Relaxed structures: P4/nmm SnO(001) on Fm-3m MnS(100)

2 cells of SnO(001) on 1 of MnS(100), with [100] along [011]; the film is strained by −4.0% and −4.4% in the plane and +3.7% along its normal. The learned potential PET-MAD placed the film on the substrate, for up to three pairs of terminations. DFT then relaxed up to 6 Å on each side of the interface, with the rest of the substrate held and the rest of the film rigid, and the same atoms of each slab alone.

The interface (14 Mn, 20 O, 14 S and 20 Sn atoms), relaxed in r2SCAN+rVV10:
68
Lattice="3.646 0 0 0 7.261 0 0 0 56" pbc="T T F"
S 1.822 1.75 7.334
S 1.822 5.382 7.334
Mn 3.644 3.568 7.521
Mn 3.644 7.199 7.519
Mn 1.822 1.754 9.954
S 3.646 3.567 10.037
Mn 1.822 5.384 9.953
S 0 7.198 10.035
S 1.823 1.753 12.61
Mn 0 3.568 12.61
S 1.823 5.383 12.61
Mn 0 7.199 12.61
Mn 1.823 1.768 15.182
S 0 3.584 15.182
Mn 1.823 5.399 15.182
S 0 7.214 15.182
S 1.823 1.784 17.755
Mn 0 3.599 17.755
S 1.823 5.415 17.755
Mn 0 7.23 17.755
S 0.001 3.587 20.34
S 0.001 7.217 20.34
Mn 1.824 1.765 20.409
Mn 1.824 5.395 20.409
Mn 0.001 0.01 22.861
Mn 0.001 3.64 22.861
S 1.824 1.799 23.004
S 1.824 5.43 23.004
Sn 0.001 3.594 25.938
Sn 0.001 7.224 25.938
O 0.001 1.779 27.146
O 1.824 3.595 27.136
O 0.001 5.41 27.146
O 1.824 7.225 27.136
Sn 1.824 1.779 28.346
Sn 1.824 5.41 28.346
Sn 0.003 3.593 30.976
Sn 0.003 7.224 30.976
O 0.003 1.778 32.184
O 1.826 3.593 32.174
O 0.003 5.409 32.184
O 1.826 7.224 32.174
Sn 1.827 1.777 33.384
Sn 1.827 5.408 33.384
Sn 0.003 3.593 35.925
Sn 0.003 7.224 35.925
O 0.003 1.778 37.133
O 1.826 3.593 37.123
O 0.003 5.409 37.133
O 1.826 7.224 37.123
Sn 1.827 1.777 38.333
Sn 1.827 5.408 38.333
Sn 0.003 3.593 40.874
Sn 0.003 7.224 40.874
O 0.003 1.778 42.082
O 1.826 3.593 42.072
O 0.003 5.409 42.082
O 1.826 7.224 42.072
Sn 1.827 1.777 43.282
Sn 1.827 5.408 43.282
Sn 3.643 3.598 46.06
Sn 3.643 7.229 46.06
O 3.642 1.784 47.269
O 1.819 3.599 47.257
O 3.642 5.414 47.269
O 1.819 7.229 47.257
Sn 1.82 1.782 48.481
Sn 1.82 5.412 48.481

The strained slab of P4/nmm SnO(001) alone (20 O and 20 Sn atoms), relaxed in r2SCAN+rVV10:
40
Lattice="3.646 0 0 0 7.261 0 0 0 35.84" pbc="T T F"
Sn 0.003 3.594 6.627
Sn 0.003 7.224 6.626
O 0.002 1.779 7.84
O 1.826 3.594 7.83
O 0.003 5.409 7.84
O 1.827 7.225 7.83
Sn 1.825 1.779 9.04
Sn 1.826 5.409 9.04
Sn 0.008 3.59 11.767
Sn 0.008 7.221 11.767
O 0.008 1.775 12.975
O 1.831 3.59 12.965
O 0.008 5.406 12.975
O 1.831 7.22 12.965
Sn 1.831 1.774 14.175
Sn 1.831 5.404 14.175
Sn 0.008 3.59 16.716
Sn 0.008 7.221 16.716
O 0.008 1.775 17.924
O 1.831 3.59 17.914
O 0.008 5.406 17.924
O 1.831 7.22 17.914
Sn 1.831 1.774 19.124
Sn 1.831 5.404 19.124
Sn 0.008 3.59 21.665
Sn 0.008 7.221 21.665
O 0.008 1.775 22.873
O 1.831 3.59 22.863
O 0.008 5.406 22.873
O 1.831 7.22 22.863
Sn 1.831 1.774 24.073
Sn 1.831 5.404 24.073
Sn 0.002 3.595 26.851
Sn 0.002 7.225 26.851
O 1.824 3.595 28.048
O 1.824 7.226 28.048
O 0.001 1.78 28.06
O 0.001 5.411 28.06
Sn 1.824 1.778 29.272
Sn 1.824 5.409 29.272
